Relaxed structures from a DFT study of gaseous Rh(OMe)2; name: dimethoxorhodium

They can include metastable forms and fragments. An ion may have rearranged or come apart. Learned potentials proposed many of the starting structures.

The neutral form of Rh(OMe)2 (2 C, 6 H, 2 O and 1 Rh atoms, doublet), relaxed in ωB97X-D3(BJ):
11
pbc="F F F"
Rh -0.002 -0.002 -0.001
C -0.882 -1.022 1.797
O 0.139 -1.583 1.098
H -1.206 0.048 1.308
H -0.632 -0.721 2.821
H -1.83 -1.571 1.756
C 0.883 1.022 -1.797
O -0.139 1.582 -1.096
H 1.204 -0.05 -1.312
H 1.831 1.57 -1.751
H 0.635 0.728 -2.823

The cation of Rh(OMe)2 (2 C, 6 H, 2 O and 1 Rh atoms, charge +1, singlet), relaxed in ωB97X-D3(BJ):
11
pbc="F F F"
Rh -0.53 -0.417 -0.327
C 0.401 -2.339 0.546
O -0.62 -2.439 -0.172
H 0.924 -0.169 -0.553
H 1.399 -2.468 0.111
H 0.309 -2.305 1.638
C -0.399 2.555 -0.567
O -0.932 1.486 -0.818
H -0.209 0.01 1.067
H -0.844 3.467 -0.978
H 0.501 2.619 0.054

The anion of Rh(OMe)2 (2 C, 6 H, 2 O and 1 Rh atoms, charge -1, triplet), relaxed in ωB97X-D3(BJ):
11
pbc="F F F"
Rh 0 0.001 0
C 1.161 -0.31 -2.744
O 0.999 -0.824 -1.474
H 1.634 0.689 -2.746
H 1.805 -0.968 -3.36
H 0.204 -0.204 -3.288
C -1.161 0.31 2.744
O -0.999 0.824 1.474
H -0.202 0.185 3.281
H -1.789 0.978 3.367
H -1.652 -0.681 2.746
